Relaxed surfaces of TlAl3Gd4Nb2O16 (P21/c)

Miller indices refer to the conventional cell with roughly a = 22.2 Å, b = 5.3 Å, c = 5.3 Å, beta = 89.2°. A slab's termination, or an adsorbate's site, needn't be the most stable one. Unless it was free, the lattice is the bulk crystal's, which may come from another functional.

A (010) slab (12 Al, 16 Gd, 8 Nb, 64 O and 4 Tl atoms), relaxed in r2SCAN+rVV10 with the first 42 atoms held:
104
Lattice="5.3312 0 0 0.346 22.1243 0 0 0 25.5432" pbc="T T F"
O 5.23 5.542 11.04
O 0.21 12.531 11.141
O 5.591 20.274 11.062
Gd 2.447 1.845 11.412
Gd 2.753 16.595 11.425
Al 0 0 11.456
Al 5.339 3.7 11.453
Gd 2.925 5.53 11.486
Nb 5.365 7.858 11.453
Tl 2.839 11.062 11.456
Nb 0.312 14.266 11.458
Al 0.338 18.424 11.459
Gd 3.23 20.28 11.499
O 0.086 1.85 11.85
O 5.467 9.593 11.771
O 0.447 16.582 11.872
O 2.075 14.394 12.387
O 1.534 7.141 12.538
O 1.535 3.995 12.577
O 1.875 18.729 12.578
O 1.866 21.833 12.59
O 4.2 3.995 12.966
O 4.2 7.141 13.005
O 4.54 18.729 12.965
O 4.532 21.833 12.953
O 4.74 14.394 13.156
O 2.752 1.85 13.693
O 3.112 16.582 13.671
O 2.801 9.593 13.772
Gd 0.565 20.28 14.044
Al 2.666 0 14.087
Gd 5.113 1.845 14.131
Al 2.673 3.7 14.09
Gd 0.259 5.53 14.057
Nb 2.7 7.858 14.09
Tl 0.173 11.062 14.087
Nb 2.977 14.266 14.085
Gd 5.418 16.595 14.118
Al 3.004 18.424 14.085
O 2.876 12.531 14.402
O 2.565 5.542 14.503
O 2.926 20.274 14.482
O 4.704 14.951 7.683
O 4.179 7.201 7.842
O 4.376 3.758 7.931
O 4.727 18.549 7.921
O 4.736 22.062 7.907
O 2.534 13.145 8.119
O 2.613 16.721 8.235
O 2.455 1.844 8.401
Tl 0.729 11.472 8.372
O 2.622 9.561 8.462
Gd 5.349 1.851 8.633
Nb 3.136 14.744 8.6
Gd 0.088 5.512 8.809
Gd 0.344 16.686 8.753
Gd 0.435 20.319 8.788
Al 2.849 0.078 8.885
Al 2.834 3.62 8.909
Nb 2.803 7.844 8.854
Al 3.174 18.434 8.863
O 2.842 20.303 8.906
O 2.431 5.464 9.027
O 0.928 7.637 9.746
O 1.18 0.218 9.93
O 1.149 3.418 9.944
O 1.501 15.04 9.968
O 1.562 18.259 9.966
O 4.143 14.992 10.305
O 3.784 0.247 10.421
O 3.765 3.432 10.447
O 4.144 18.129 10.384
O 3.576 7.744 10.579
O 0.91 7.744 14.963
O 1.118 0.247 15.122
O 1.099 3.431 15.096
O 1.477 14.992 15.239
O 1.478 18.129 15.159
O 3.846 0.218 15.613
O 3.814 3.418 15.599
O 4.166 15.039 15.576
O 4.228 18.258 15.577
O 3.593 7.638 15.798
O 5.096 5.464 16.515
Al 0.167 3.621 16.633
O 5.507 20.302 16.637
Al 0.183 0.078 16.658
Gd 2.753 5.513 16.734
Nb 0.137 7.846 16.688
Al 0.508 18.434 16.68
Gd 3.01 16.686 16.79
Gd 3.101 20.319 16.755
Gd 2.682 1.851 16.909
Nb 0.47 14.745 16.943
O 5.121 1.844 17.141
O 5.289 9.564 17.077
Tl 3.392 11.475 17.17
O 5.278 16.721 17.308
O 5.199 13.146 17.426
O 1.71 3.759 17.612
O 2.061 18.549 17.622
O 2.07 22.062 17.636
O 1.512 7.202 17.701
O 2.038 14.951 17.86

A (111) slab (18 Al, 24 Gd, 12 Nb, 96 O and 6 Tl atoms), relaxed in r2SCAN+rVV10 with the first 61 atoms held:
156
Lattice="7.4917 0 0 -3.5476 22.3998 0 0 0 26.4318" pbc="T T F"
O -1.823 15.99 11.097
O 4.019 18.124 11.343
O 0.265 21.85 11.389
O 1.805 19.66 11.53
Tl 0.171 10.321 11.602
Tl 3.917 10.321 11.602
Al -1.603 21.521 11.602
Al 2.143 21.521 11.602
O 6.029 0.983 11.673
O 4.021 21.193 11.814
O 3.814 2.519 11.86
O 2.165 4.653 12.106
O 1.729 0.895 12.228
Al 1.952 2.776 12.183
Al 5.694 2.775 12.187
O -1.027 13.592 12.247
O 3.806 6.843 12.266
O 1.86 14.171 12.359
Gd 0.131 15.799 12.386
Gd 3.834 15.792 12.428
O 0.079 3.024 12.503
O 5.327 4.561 12.691
O 1.887 17.283 12.823
Nb 1.971 6.88 12.852
Nb 5.713 6.879 12.856
O -1.303 17.875 12.92
O 0.051 6.127 13.022
O 6.009 8.617 12.974
Gd 0.419 19.378 13.345
Gd 4.226 19.387 13.284
O 1.82 8.547 13.417
O -1.318 20.941 13.408
O 2.316 11.51 13.486
O 1.906 21.516 13.495
Gd -0.09 0.67 13.618
Gd 3.717 0.679 13.557
O 5.619 11.44 13.928
O 4.085 13.93 13.881
O 5.439 2.183 13.983
Nb -1.577 13.178 14.047
O 2.249 2.774 14.08
Nb 2.165 13.177 14.05
O -1.191 15.497 14.212
O 4.057 17.033 14.4
Gd 0.302 4.265 14.474
Gd 4.005 4.258 14.517
O 2.276 5.886 14.543
O 0.33 13.214 14.637
O 5.163 6.465 14.656
Al -1.558 17.282 14.715
Al 2.184 17.281 14.719
O 2.407 19.162 14.675
O 1.971 15.404 14.797
O 0.321 17.539 15.042
O 4.059 21.264 15.089
O -1.893 19.074 15.229
Tl 0.219 9.736 15.301
Tl 3.965 9.736 15.301
Al -1.555 20.936 15.301
Al 2.191 20.936 15.301
O 2.331 0.397 15.373
O 3.912 21.995 7.792
Tl -0.025 10.242 7.945
Tl 3.839 10.499 7.944
O 0.446 21.927 8.033
Al -1.688 22.086 8.012
O 2.003 1.513 8.1
O 5.458 8.63 8.146
O -1.535 20.298 8.076
Al 2.191 22.277 8.127
O 5.549 5.214 8.17
O 5.651 1.587 8.516
O 0.071 3.395 8.526
O 0.137 7.018 8.475
O 2.112 8.902 8.521
O 2.315 14.656 8.518
Al 1.911 3.318 8.61
Al 5.711 3.42 8.6
O -1.781 14.834 8.67
O 3.795 3.381 8.804
Nb 5.746 6.936 8.86
Gd -0.04 16.299 8.955
Gd 3.896 16.373 9.014
O 1.931 5.148 9.144
O -1.815 17.733 9.127
O 2.409 18.327 9.121
Nb 1.934 7.187 9.189
Gd 4.232 19.968 9.447
O 3.811 6.906 9.46
Gd 0.316 20.07 9.469
O 2.346 21.456 9.726
Gd 3.658 1.286 9.847
O -1.475 12.019 9.795
Gd 0.058 1.321 9.859
O -1.825 22.121 9.865
O 1.906 12.07 10.011
Nb 2.116 13.835 10.2
Nb -1.623 13.733 10.28
O 0.253 14.543 10.27
O 1.71 2.786 10.371
O 5.885 3.449 10.438
O 2.473 16.109 10.633
Gd 0.244 4.79 10.734
Gd 3.927 4.819 10.693
O 0.262 17.602 10.705
O 6.046 6.509 10.752
O 4.017 13.88 10.778
O 1.344 7.223 10.956
Al -1.613 17.892 11.045
Al 2.141 17.935 11.013
O -1.385 19.74 10.962
O 0.113 1.857 15.628
O 0.314 20.645 15.57
O 5.456 0.309 15.863
Al 5.703 2.125 15.88
Al 1.982 2.158 15.867
O 6.037 3.947 15.88
O 2.883 12.948 15.877
Gd 3.968 15.194 15.986
O -1.806 13.611 16.055
O 3.864 2.429 16.21
O 1.62 3.885 16.287
O 0.068 6.04 16.275
Gd 0.155 15.147 16.344
O -1.771 16.709 16.47
O 3.833 5.406 16.562
O 2.516 17.411 16.573
Nb 1.98 6.166 16.711
Nb 5.665 6.275 16.676
O 2.257 7.865 16.875
Gd 0.296 18.679 17.003
O -1.546 11.184 17.143
Gd 4.225 18.898 17.127
Gd -0.003 0.08 17.192
Gd 3.607 0.066 17.198
O 5.497 7.91 17.184
O 2.524 20.547 17.23
O -1.761 21.043 17.198
O 2.044 10.873 17.303
O 2.343 14.805 17.544
O 1.874 1.627 17.741
Nb 2.295 12.571 17.651
O 5.99 2.004 17.839
Gd -0.024 3.714 17.822
Nb -1.625 12.81 17.814
Gd 3.776 3.797 18.014
O 0.37 13.037 17.953
Al 2.321 16.455 18.104
O 0.586 16.751 18.185
O 5.706 5.079 18.285
O -1.6 14.893 18.293
Al -1.794 16.651 18.322
O 1.945 5.189 18.41
O -1.443 18.429 18.359
O 4.022 12.676 18.531
O 3.911 16.966 18.653

A (001) slab (12 Al, 16 Gd, 8 Nb, 64 O and 4 Tl atoms), relaxed in r2SCAN+rVV10 with the first 42 atoms held:
104
Lattice="5.2634 0 0 0 22.127 0 0 0 25.8623" pbc="T T F"
Gd 0.03 5.45 11.426
O 2.216 16.503 11.411
Gd 0.043 20.203 11.351
O 2.238 1.768 11.542
Nb 2.629 14.186 11.51
Al 2.629 18.344 11.548
Al 2.635 3.617 11.649
O 2.317 9.511 11.613
Tl 0 10.98 11.599
O 2.947 12.45 11.584
Al 2.632 22.044 11.599
Nb 2.634 7.775 11.687
O 3.026 20.193 11.655
Gd 5.22 1.758 11.846
O 3.048 5.457 11.786
Gd 5.233 16.511 11.771
O 0.931 14.299 12.415
O 1.122 18.631 12.682
O 1.134 21.735 12.739
O 1.122 3.894 12.792
O 1.082 7.039 12.842
O 3.714 14.879 13.021
O 3.766 0.184 13.123
O 3.753 18.025 13.07
O 3.754 3.288 13.18
O 3.563 7.619 13.448
Gd 2.588 20.161 14.016
Gd 2.601 5.408 14.091
O 0.416 16.462 14.076
O 0.394 1.726 14.207
O 4.948 12.408 14.25
Nb 0.003 14.144 14.175
Al 0.003 18.302 14.214
Al 5.261 3.575 14.314
O 0.315 9.469 14.278
Tl 2.632 10.938 14.264
O 4.869 20.151 14.321
Al 0 22.002 14.264
Nb 5.261 7.733 14.353
Gd 2.662 16.469 14.436
Gd 2.675 1.716 14.511
O 4.847 5.415 14.451
O 3.709 15.027 7.732
O 3.62 0.082 8.005
O 3.63 3.529 8.049
O 3.696 7.403 8.011
O 3.636 18.32 7.961
O 0.063 12.801 8.33
O 0.496 16.618 8.641
O 0.437 9.387 8.68
Tl 2.197 11.547 8.664
Nb 5.147 14.536 8.728
Gd 2.773 20.227 8.65
O 0.402 1.795 8.822
Gd 2.822 5.424 8.79
O 5.075 20.252 8.924
Al 5.129 0.019 9.029
Nb 5.17 7.757 9.044
Al 5.153 18.331 8.963
Gd 2.662 1.765 9.119
Al 5.147 3.54 9.077
O 5.093 5.451 9.056
Gd 2.674 16.568 9.056
O 1.735 14.415 9.787
O 1.512 18.677 9.964
O 1.497 21.814 10.007
O 1.524 3.889 10.055
O 1.617 7.066 10.105
O 4.247 14.901 10.399
O 4.182 18.104 10.496
O 4.155 0.201 10.551
O 4.171 3.372 10.596
O 4.363 7.695 10.779
O 1.731 14.223 15.084
O 1.54 18.547 15.266
O 1.523 21.717 15.312
O 1.55 3.814 15.367
O 1.615 7.018 15.463
O 4.248 14.852 15.758
O 4.156 18.03 15.808
O 4.129 0.104 15.856
O 4.144 3.242 15.899
O 4.366 7.504 16.075
Gd 0.03 20.154 16.743
Gd 0.042 5.351 16.806
Nb 2.538 14.162 16.819
O 2.462 16.468 16.807
Al 2.515 18.379 16.786
Al 2.497 21.9 16.833
O 2.443 1.667 16.938
Al 2.521 3.588 16.899
O 3.033 20.124 17.04
Nb 2.516 7.382 17.134
Gd 0.19 16.495 17.072
Gd 0.141 1.691 17.212
O 3.127 5.3 17.222
Tl 4.829 10.371 17.198
O 3.069 12.531 17.182
O 2.695 9.117 17.532
O 0.999 18.39 17.813
O 1.004 3.599 17.902
O 1.064 14.516 17.852
O 0.988 21.836 17.857
O 1.077 6.891 18.13

A (11-1) slab (18 Al, 24 Gd, 12 Nb, 96 O and 6 Tl atoms), relaxed in r2SCAN+rVV10 with the first 60 atoms held:
156
Lattice="7.4917 0 0 -3.4517 22.4809 0 0 0 28.0849" pbc="T T F"
O -1.727 18.088 11.701
O 5.454 1.615 12.146
O 0.108 9.172 12.128
O 2.311 11.079 12.214
O 1.921 14.06 12.185
O 2.23 1.043 12.253
O 4.124 15.968 12.271
Gd -3.17 22.016 12.647
O 5.959 7.051 12.698
Nb 2.015 9.4 12.674
Nb 5.765 9.399 12.67
O 5.614 11.159 12.655
Gd 0.515 22.027 12.708
O -1.207 20.468 12.802
O 1.983 19.877 12.905
Gd 0.227 18.332 12.98
Gd 3.93 18.34 13.023
O 3.845 8.744 13.078
O 0.117 4.954 13.169
O 1.629 7.156 13.281
Al 1.996 5.304 13.393
Al 5.746 5.303 13.389
O 2.331 3.443 13.498
O 1.956 16.786 13.491
O 3.873 5.643 13.609
O -0.931 16.203 13.575
O 0.114 1.902 13.734
Al 1.993 1.661 14.042
Al 5.739 1.661 14.042
O 5.523 3.542 14.05
Tl 0.267 12.902 14.042
Tl 4.013 12.902 14.042
O 2.503 22.261 14.035
O 3.871 1.421 14.351
O 1.465 9.601 14.509
O 4.153 20.161 14.476
O 6.07 9.017 14.594
O -1.797 22.361 14.587
Al -1.462 20.499 14.692
Al 2.28 20.5 14.696
O -1.095 18.648 14.804
O 0.417 20.849 14.916
O 4.181 17.06 15.007
Gd 0.307 7.472 15.105
Gd 4.095 7.464 15.062
O 6.043 5.926 15.18
O 1.741 5.336 15.283
Gd 0.019 3.776 15.377
Gd 3.704 3.787 15.437
O 2.412 14.645 15.43
Nb -1.481 16.404 15.411
Nb 2.261 16.405 15.415
O 2.067 18.753 15.387
O 1.756 2.28 15.832
O 3.902 9.836 15.814
O 6.024 1.707 15.939
O -1.387 11.744 15.9
O -1.777 14.724 15.871
O 0.426 16.632 15.957
O 2.261 7.715 16.384
Gd 3.83 5.548 7.659
O 1.692 9.227 7.745
O 5.917 9.277 7.703
O 1.839 5.925 8.452
O 3.805 7.562 8.511
O 5.769 0.194 8.582
O 5.732 5.943 8.59
Nb 1.873 7.965 8.889
Nb 5.7 8.09 8.918
O -1.458 22.306 9.021
O 2.452 19.707 9.142
Gd 0.598 21.407 9.053
O -2.037 19.425 9.201
Gd 4.031 21.351 9.159
O 3.748 4.434 9.418
O 0.031 7.715 9.439
Tl 4.393 13.767 9.538
Gd 3.906 17.8 9.453
Al 1.856 4.629 9.822
Al 5.833 4.567 9.796
O 2.725 15.682 9.835
O -2.06 16.088 9.764
O 5.895 2.819 9.933
Al 5.688 1.025 10.247
O 0.092 4.845 10.171
O 3.816 1.009 10.289
Al 1.99 1.087 10.29
O 1.816 2.88 10.254
Tl 0.667 12.508 10.647
O 0.155 0.799 10.66
O 5.247 8.688 10.688
O 2.269 8.291 10.785
O 0.258 19.929 10.817
Al -1.526 19.649 10.926
Al 2.164 19.849 11.005
O 2.113 21.706 10.966
O 2.621 18.062 11.214
O 4.22 20.24 11.269
O 0.388 16.446 11.381
O 5.337 4.875 11.531
O 2.265 5.324 11.465
Gd 0.267 6.757 11.513
O -1.287 14.025 11.522
Nb -1.486 15.828 11.527
Gd 3.799 3.044 11.614
Gd 3.947 6.85 11.599
Nb 2.223 15.764 11.622
Gd -0.043 3.007 11.723
Gd 4.028 0.316 16.362
Gd 0.187 0.279 16.471
Nb 5.803 10.04 16.463
Gd 4.078 18.955 16.485
Nb 2.02 9.976 16.557
O 1.821 11.779 16.563
Gd 0.267 19.047 16.572
O -1.731 20.479 16.619
O 2.688 20.929 16.553
O 0.146 9.357 16.704
O 3.805 5.563 16.816
O 5.405 7.742 16.871
O 5.912 4.098 17.118
Al 5.861 5.954 17.08
Al 2.06 6.154 17.159
O 0.276 5.874 17.268
O -1.736 17.513 17.3
O 3.83 2.524 17.425
Tl -0.132 13.295 17.438
O 2.779 17.117 17.398
O 2.169 0.442 17.831
Al 1.995 2.235 17.795
O 0.17 2.315 17.796
Al 5.79 2.298 17.838
O 0.443 20.959 17.914
O 5.583 0.504 18.151
O 5.301 10.121 18.25
O 2.594 9.716 18.321
Al -1.322 21.174 18.263
Al 2.195 21.236 18.289
Tl 3.634 12.036 18.548
Gd 4.119 8.004 18.632
O 0.502 18.09 18.647
O -3.216 21.369 18.666
Gd 3.994 4.453 18.926
O 5.574 6.096 18.942
O 2.571 6.378 18.883
Gd -0.064 4.397 19.032
O 1.992 3.497 19.065
Nb 2.325 17.714 19.168
Nb -1.341 17.834 19.195
O 5.708 3.128 19.503
O 2.295 19.859 19.493
O 4.221 18.238 19.582
O -1.306 19.878 19.632
O -1.158 16.565 20.331
O 2.105 16.528 20.384
Gd 4.197 20.255 20.426

A (211) slab (18 Al, 24 Gd, 12 Nb, 96 O and 6 Tl atoms), relaxed in r2SCAN+rVV10 with the first 60 atoms held:
156
Lattice="7.4917 0 0 0.1503 23.2813 0 0 0 26.0582" pbc="T T F"
O 0.33 11.682 11.147
O 6.301 14.003 11.09
Tl 0.219 8.142 11.249
Tl 3.965 8.142 11.249
O 6.174 19.506 11.161
O 1.906 20.06 11.338
O 1.629 2.282 11.409
O 0.108 4.603 11.352
O 4.057 15.49 11.519
Gd 0.169 21.593 11.648
O 1.971 13.819 11.652
Gd 3.854 21.574 11.707
Nb 2.015 4.545 11.941
Nb 5.765 4.546 11.937
Al 2.184 15.685 11.874
Al 5.934 15.686 11.87
O 3.845 3.776 11.985
O 2.407 17.548 12.129
O 0.321 15.887 12.234
O 2.311 6.241 12.334
O 1.892 23.01 12.307
O 2.767 11.269 12.406
O 6.043 0.297 12.497
O 5.654 11.823 12.609
O 5.599 17.373 12.662
O 5.614 6.102 12.76
Gd 0.136 13.412 12.935
Gd 3.925 13.426 12.894
O 4.059 19.558 12.872
Al 2.191 19.2 13.029
Al 5.937 19.2 13.029
Gd 4.095 1.707 13.123
Gd 0.307 1.693 13.164
O 0.324 18.842 13.186
O 6.11 9.017 13.298
O 6.07 3.296 13.449
O 6.275 21.027 13.396
O 5.681 14.821 13.562
O 1.465 3.85 13.652
O 1.921 8.877 13.724
O 2.491 15.39 13.751
O 4.061 22.513 13.824
O 1.975 20.852 13.929
Nb 2.217 10.574 14.118
Nb 5.959 10.573 14.121
O 0.387 11.343 14.073
Al 2.198 22.715 14.184
Al 5.94 22.714 14.188
O 2.261 1.3 14.406
Gd 0.528 16.826 14.351
Gd 4.213 16.807 14.41
O 0.325 22.91 14.539
O 2.603 12.837 14.649
O 4.124 10.516 14.706
O 2.476 18.34 14.72
Tl 0.267 6.976 14.809
Tl 4.013 6.976 14.809
O 3.902 3.437 14.912
O 5.7 18.894 14.898
O 5.423 1.116 14.969
O 3.783 5.44 7.556
O 5.822 21.394 7.784
O 0.391 4.995 8.004
O 6.257 7.111 8.034
O 0.417 16.516 7.991
Tl 7.411 9.61 8.069
O 5.747 15.036 8.142
O 5.842 3.51 8.171
Nb 5.632 5.465 8.267
Al 6.13 16.768 8.398
Gd 7.517 22.65 8.402
Nb 2.077 5.678 8.456
O 3.748 16.678 8.551
Al 2.006 16.934 8.617
O 5.898 18.498 8.644
Gd 4.207 22.581 8.557
O 5.566 0.859 8.745
O 2.152 1.516 8.871
O 6.485 12.337 8.855
O 2.042 13.085 9.007
O 1.942 7.25 9.191
Gd 0.108 14.382 9.237
Al 5.934 20.158 9.214
O 1.95 18.548 9.256
O 0.29 20.662 9.315
Gd 3.984 14.53 9.385
Gd 4.107 2.77 9.481
Gd 0.272 2.934 9.482
Al 2.099 20.268 9.597
O 3.984 20.296 9.553
O 2.184 10.203 9.696
O 2.263 22.182 9.656
O 2.328 4.379 9.82
O 5.172 5.266 10.073
O 1.795 15.901 10.068
O 5.839 9.887 10.153
O 6.149 16.551 10.244
O 0.11 0.447 10.324
O 5.717 22.08 10.336
Nb 2.167 11.811 10.44
Nb 5.959 11.674 10.465
O 4.119 12.446 10.535
Al 1.961 0.664 10.596
Gd 4.246 17.982 10.569
Al 5.788 0.638 10.686
O 3.858 0.724 10.843
O 5.936 2.491 10.83
Gd 0.369 17.944 10.921
Gd 4.01 20.457 15.137
O 0.376 14.418 15.21
O 5.809 12.614 15.266
Al 5.959 14.469 15.379
O 0.117 2.625 15.479
Al 2.249 14.453 15.462
Gd 0.136 20.419 15.489
Nb 2.046 3.28 15.615
Nb 5.767 3.431 15.596
O 4.125 14.635 15.749
O 6.14 16.317 15.733
O 5.722 21.854 15.82
O 6.068 5.198 15.94
O 6.454 9.824 16.033
O 2.599 22.494 15.986
O 1.934 10.761 16.191
O 1.758 4.88 16.344
O 2.137 16.216 16.401
Gd 3.932 12.228 16.524
O 0.402 18.094 16.5
Al 2.288 18.13 16.461
Gd 0.204 0.587 16.683
Gd 0.086 12.308 16.745
O 4.095 17.744 16.748
Gd 4.127 0.725 16.834
Al 5.944 18.235 16.841
O 2.425 19.851 16.798
O 1.61 7.886 17.029
O 2.178 2.029 17.054
O 5.357 2.702 17.197
O 2.051 13.6 17.191
O 6.19 14.258 17.327
O 5.982 19.894 17.413
Al 2.37 21.465 17.435
Gd 0.195 15.822 17.503
O 0.632 21.724 17.496
Nb 1.968 9.502 17.599
Gd 4.378 15.752 17.655
Al 5.731 21.614 17.669
Nb 5.887 9.741 17.836
O 5.962 0.056 17.946
O 3.854 9.802 17.903
O 5.727 11.673 18.015
Tl 7.432 5.678 18.084
O 3.956 21.87 18.071
O 6.063 17.007 18.275
O 0.475 10.319 18.385
O 6.189 8.235 18.701

A (110) slab (18 Al, 24 Gd, 12 Nb, 96 O and 6 Tl atoms), relaxed in r2SCAN+rVV10 with the first 100 atoms held:
156
Lattice="5.3312 0 0 0.346 22.7418 0 0 0 33.5825" pbc="T T F"
Al 3.004 16.706 12.097
Nb 5.365 5.818 12.212
O 1.535 1.8 12.412
O 1.478 13.107 12.356
Gd 0.565 18.521 12.487
O 4.2 1.71 12.79
O 4.143 12.999 12.811
O 0.136 7.433 12.923
O 2.926 18.414 12.911
Tl 2.839 8.935 12.956
O 0.21 10.437 12.99
Al 3.012 20.305 12.956
O 3.098 22.196 13.001
O 1.534 4.87 13.102
O 1.477 16.159 13.123
Gd 5.458 22.09 13.425
O 4.143 16.069 13.5
O 4.2 4.762 13.556
Nb 0.312 12.051 13.7
Al 2.673 1.163 13.815
O 1.492 20.326 14.127
Gd 0.259 2.95 14.206
Gd 2.753 14.324 14.207
O 4.157 20.242 14.481
O 2.565 2.859 14.644
O 2.075 11.96 14.633
O 0.447 14.208 14.638
Al 0.338 16.096 14.663
O 5.591 17.988 14.705
O 1.137 0.607 14.834
Nb 2.7 5.208 14.777
O 2.801 6.969 14.87
Gd 3.23 17.892 15.132
O 3.802 0.518 15.211
O 4.74 11.782 15.381
Tl 0.173 8.325 15.516
Al 0.346 19.696 15.516
O 0.937 4.869 15.651
O 1.875 16.133 15.822
Gd 2.793 21.501 15.901
O 2.876 9.682 16.163
O 4.54 16.043 16.199
Nb 2.977 11.443 16.255
O 0.432 21.405 16.328
Al 5.339 0.555 16.37
O 5.23 2.443 16.394
O 3.603 4.691 16.399
O 3.112 13.791 16.389
O 1.866 19.151 16.552
Gd 2.925 2.327 16.826
Gd 5.418 13.701 16.826
O 4.532 19.066 16.906
Al 3.004 15.488 17.217
Nb 5.365 4.6 17.333
O 1.535 0.582 17.532
O 1.478 11.889 17.477
Gd 0.565 17.303 17.607
O 4.2 0.492 17.91
O 4.143 11.781 17.931
O 0.136 6.214 18.043
O 2.926 17.196 18.032
Tl 2.839 7.716 18.077
O 0.21 9.218 18.11
Al 3.012 19.087 18.077
O 3.098 20.978 18.121
O 1.534 3.651 18.222
O 1.477 14.941 18.243
Gd 5.458 20.872 18.546
O 4.143 14.851 18.621
O 4.2 3.543 18.676
Nb 0.312 10.833 18.821
Al 3.019 22.686 18.936
O 1.492 19.108 19.247
Gd 0.259 1.732 19.327
Gd 2.753 13.106 19.328
O 4.157 19.024 19.601
O 2.565 1.641 19.764
O 2.075 10.742 19.754
O 0.447 12.99 19.759
Al 0.338 14.878 19.783
O 0.26 16.77 19.825
Nb 2.7 3.99 19.898
O 2.801 5.751 19.99
O 1.483 22.131 19.954
Gd 3.23 16.674 20.252
O 4.148 22.041 20.331
O 4.74 10.564 20.502
Tl 0.173 7.107 20.637
Al 0.346 18.478 20.637
O 0.937 3.651 20.772
O 1.875 14.915 20.943
Gd 2.793 20.283 21.022
O 2.876 8.463 21.283
O 4.54 14.825 21.32
Nb 2.977 10.225 21.376
O 0.432 20.187 21.449
O 5.23 1.225 21.515
O 3.603 3.473 21.52
O 3.112 12.573 21.51
Al 0.354 22.079 21.491
O 4.04 14.283 7.739
O 0.292 11.869 7.821
Nb 5.456 13.46 8.54
O 3.94 17.576 8.655
Gd 2.887 15.683 9.108
O 0.56 15.656 9.245
O 2 13.401 9.523
Al 5.487 17.451 9.619
O 0.574 19.275 9.556
O 3.964 21.262 9.554
Gd 2.982 19.245 9.808
Tl 0.267 10.262 9.972
O 3.647 1.958 10.31
O 4.731 13.051 10.26
Al 5.508 20.88 10.458
O 1.856 17.349 10.702
Gd 2.616 0.051 10.805
O 2.774 10.979 10.897
O 0.552 22.731 10.923
O 0.468 3.623 11.068
O 3.901 5.757 11.125
Nb 2.911 12.748 11.06
O 4.578 17.218 11.167
Al 5.225 1.873 11.274
O 3.163 15.034 11.267
O 1.818 20.469 11.449
Gd 2.732 3.604 11.486
Gd 5.456 14.956 11.69
O 4.558 20.304 11.889
O 1.902 17.989 21.59
Gd 2.919 1.113 21.913
Gd 0.511 12.461 21.935
O 4.516 17.891 22.064
Al 2.916 14.359 22.273
Nb 5.325 3.276 22.508
O 1.651 10.639 22.601
O 1.883 22.105 22.6
Gd 0.423 16.003 22.917
O 4.458 21.884 22.967
Al 2.86 17.792 23.122
O 3.245 15.968 23.192
O 0.101 4.852 23.314
O 1.397 13.944 23.252
O 1.515 2.297 23.441
O 3.198 19.639 23.531
Gd 5.595 19.578 23.638
O 4.147 2.204 23.726
Al 2.851 21.443 24.006
O 1.311 17.694 24.1
Tl 3.012 5.605 24.154
Gd 5.298 0.315 24.575
O 1.297 21.083 24.893
O 3.075 0.156 25.068
Nb 2.485 2.17 25.15
O 2.986 3.752 25.775
O 0.958 1.722 26.027
